Relaxed surfaces of Li4LaPd2 (P42/mnm)

Miller indices refer to the conventional cell with roughly a = 7.9 Å, c = 4.2 Å. A slab's termination, or an adsorbate's site, needn't be the most stable one. Unless it was free, the lattice is the bulk crystal's, which may come from another functional.

A (211) slab with O added as an adsorbate (8 La, 32 Li, 1 O and 16 Pd atoms), relaxed in RPBE with the first 28 atoms held:
57
Lattice="9.0363 0 0 -4.0648 10.9649 0 0 0 25.7478" pbc="T T F"
Li 6.109 0.164 6.412
Li 3.611 8.47 6.555
Li 2.115 3.193 6.983
Pd 4.402 1.993 7.131
Li 1.602 6.445 7.215
Pd 0.088 1.495 7.414
Li -0.414 4.152 7.664
Li -1.151 7.326 7.651
La -1.584 10.769 7.726
La 5.001 5.133 7.792
Pd 1.18 8.958 7.891
Pd 5.436 8.097 8.345
Li 6.696 2.134 8.393
Li 3.894 10.418 8.497
Pd 2.455 4.808 9.143
Li 5.279 0.069 9.488
Li 3.787 2.513 9.477
Li 0.095 5.892 9.827
Pd 6.984 4.304 9.856
La 2.87 7.777 10.132
Li -0.421 8.776 10.109
La 0.422 2.206 10.254
Li -2.511 6.882 10.371
Li -3.35 9.615 10.556
Pd 2.847 0.274 10.655
Li 4.582 4.812 11.02
Pd 3.367 10.888 11.118
Li 6.052 2.242 11.361
Li 1.877 4.979 11.888
Pd 0.542 7.317 12.127
Li 3.316 2.393 12.333
Pd 5.072 6.9 12.588
Li -1.817 8.506 12.622
Li 1.412 0.365 12.928
La -1.505 4.97 12.978
Li 4.322 9.372 13.09
La 0.996 10.375 13.056
Pd 0.837 2.942 13.317
Li 7.81 1.256 13.425
Li 4.142 4.669 13.835
Li 2.676 7.121 13.803
Pd 5.571 2.449 13.999
Li -0.01 7.779 14.773
Pd -1.741 9.848 14.817
Li 1.278 5.025 14.899
Pd 2.703 9.295 15.241
Li -0.75 3.017 15.519
La 5.511 7.454 15.51
Li 4.93 10.882 15.582
La 3.082 1.975 15.834
Pd -1.147 5.679 15.817
Pd 3.566 5.442 16.142
Li 5.811 4.105 16.216
Li 6.08 0.841 16.294
Li 1.82 7.236 16.821
Li 0.105 10.04 16.78
O 4.374 0.883 17.002

A (211) slab with O added as an adsorbate (8 La, 32 Li, 1 O and 16 Pd atoms), relaxed in RPBE with the first 28 atoms held:
57
Lattice="9.0363 0 0 -4.0648 10.9649 0 0 0 25.7478" pbc="T T F"
Li 6.109 0.164 6.412
Li 3.611 8.47 6.555
Li 2.115 3.193 6.983
Pd 4.402 1.993 7.131
Li 1.602 6.445 7.215
Pd 0.088 1.495 7.414
Li -0.414 4.152 7.664
Li -1.151 7.326 7.651
La -1.584 10.769 7.726
La 5.001 5.133 7.792
Pd 1.18 8.958 7.891
Pd 5.436 8.097 8.345
Li 6.696 2.134 8.393
Li 3.894 10.418 8.497
Pd 2.455 4.808 9.143
Li 5.279 0.069 9.488
Li 3.787 2.513 9.477
Li 0.095 5.892 9.827
Pd 6.984 4.304 9.856
La 2.87 7.777 10.132
Li -0.421 8.776 10.109
La 0.422 2.206 10.254
Li -2.511 6.882 10.371
Li -3.35 9.615 10.556
Pd 2.847 0.274 10.655
Li 4.582 4.812 11.02
Pd 3.367 10.888 11.118
Li 6.052 2.242 11.361
Li 1.95 5.022 11.884
Pd 0.49 7.279 12.2
Li 3.349 2.284 12.421
Pd 5.027 6.852 12.595
Li -1.847 8.519 12.708
Li 1.388 0.351 12.853
La -1.554 5.004 12.93
Li 4.337 9.364 13.044
La 1.007 10.326 13.001
Pd 0.866 3.029 13.209
Li 7.761 1.273 13.499
Li 2.662 7.161 13.826
Li 4.135 4.503 13.888
Pd 5.345 1.935 14.454
Li 1.136 5.239 14.786
Pd -1.394 10.123 14.802
Li -0.086 7.82 14.921
Pd 2.911 9.425 15.237
La 5.42 7.38 15.479
Li -3.819 10.806 15.539
Li -0.721 3.023 15.573
La 2.241 2.12 15.781
Pd -1.353 5.618 15.777
Pd 3.393 5.407 16.131
O 0.21 1.558 16.35
Li 5.598 3.892 16.266
Li 0.795 10.656 16.25
Li 7.464 0.944 16.68
Li 2.02 7.51 16.849

A (211) slab with O added as an adsorbate (8 La, 32 Li, 1 O and 16 Pd atoms), relaxed in RPBE with the first 28 atoms held:
57
Lattice="9.0363 0 0 -4.0648 10.9649 0 0 0 25.7478" pbc="T T F"
Li 6.109 0.164 6.412
Li 3.611 8.47 6.555
Li 2.115 3.193 6.983
Pd 4.402 1.993 7.131
Li 1.602 6.445 7.215
Pd 0.088 1.495 7.414
Li -0.414 4.152 7.664
Li -1.151 7.326 7.651
La -1.584 10.769 7.726
La 5.001 5.133 7.792
Pd 1.18 8.958 7.891
Pd 5.436 8.097 8.345
Li 6.696 2.134 8.393
Li 3.894 10.418 8.497
Pd 2.455 4.808 9.143
Li 5.279 0.069 9.488
Li 3.787 2.513 9.477
Li 0.095 5.892 9.827
Pd 6.984 4.304 9.856
La 2.87 7.777 10.132
Li -0.421 8.776 10.109
La 0.422 2.206 10.254
Li -2.511 6.882 10.371
Li -3.35 9.615 10.556
Pd 2.847 0.274 10.655
Li 4.582 4.812 11.02
Pd 3.367 10.888 11.118
Li 6.052 2.242 11.361
Li 1.886 5.025 11.944
Pd 0.47 7.328 12.224
Li 3.307 2.433 12.262
Pd 5.004 6.959 12.566
Li -1.851 8.523 12.714
Li 1.391 0.357 12.93
La -1.491 4.979 12.867
La 0.946 10.384 13.021
Li 4.264 9.399 13.103
Li 7.793 1.275 13.424
Pd 0.846 2.993 13.385
Pd 5.527 2.539 13.912
Li 4.164 4.774 13.857
Li 2.607 7.172 13.854
Pd -1.607 9.977 14.916
Li 0.029 7.894 15.011
Li 1.187 5.101 15.092
Pd 2.68 9.397 15.275
Pd 6.333 4.783 15.499
La 5.463 7.476 15.521
La 3.051 2.062 15.603
Li -0.795 3.049 15.553
Li 4.976 10.895 15.617
Li 6.118 0.996 16.045
Pd 3.619 5.319 16.228
Li 2.19 7.391 16.942
O 4.55 1.413 17.034
Li 0.253 10.47 16.957
Li 5.251 3.153 17.385

A (211) slab (8 La, 32 Li and 16 Pd atoms), relaxed in RPBE with the first 28 atoms held:
56
Lattice="9.0363 0 0 -4.0648 10.9649 0 0 0 25.7478" pbc="T T F"
Li 6.109 0.164 6.412
Li 3.611 8.47 6.555
Li 2.115 3.193 6.983
Pd 4.402 1.993 7.131
Li 1.602 6.445 7.215
Pd 0.088 1.495 7.414
Li -0.414 4.152 7.664
Li -1.151 7.326 7.651
La -1.584 10.769 7.726
La 5.001 5.133 7.792
Pd 1.18 8.958 7.891
Pd 5.436 8.097 8.345
Li 6.696 2.134 8.393
Li 3.894 10.418 8.497
Pd 2.455 4.808 9.143
Li 5.279 0.069 9.488
Li 3.787 2.513 9.477
Li 0.095 5.892 9.827
Pd 6.984 4.304 9.856
La 2.87 7.777 10.132
Li -0.421 8.776 10.109
La 0.422 2.206 10.254
Li -2.511 6.882 10.371
Li -3.35 9.615 10.556
Pd 2.847 0.274 10.655
Li 4.582 4.812 11.02
Pd 3.367 10.888 11.118
Li 6.052 2.242 11.361
Li 1.855 4.97 11.883
Pd 0.469 7.29 12.131
Li 3.325 2.399 12.227
Pd 5.057 6.927 12.597
Li -1.85 8.551 12.698
Li 1.382 0.327 12.876
La -1.553 4.995 12.988
Li 4.261 9.391 13.138
La 0.97 10.396 13.115
Li 7.814 1.309 13.421
Pd 0.912 2.906 13.379
Li 4.117 4.689 13.773
Li 2.625 7.134 13.753
Pd 5.452 2.392 14.098
Li -0.056 7.747 14.758
Li 1.207 5.067 14.856
Pd -1.587 10.072 14.902
Pd 2.663 9.204 15.356
La 2.903 2.068 15.455
La 5.418 7.387 15.528
Li -0.718 3.046 15.578
Li 4.995 10.832 15.598
Pd -1.229 5.694 15.83
Li 6.303 0.754 16.032
Pd 3.501 5.188 16.121
Li 5.789 3.994 16.272
Li 0.234 9.701 16.697
Li 1.815 7.037 16.84
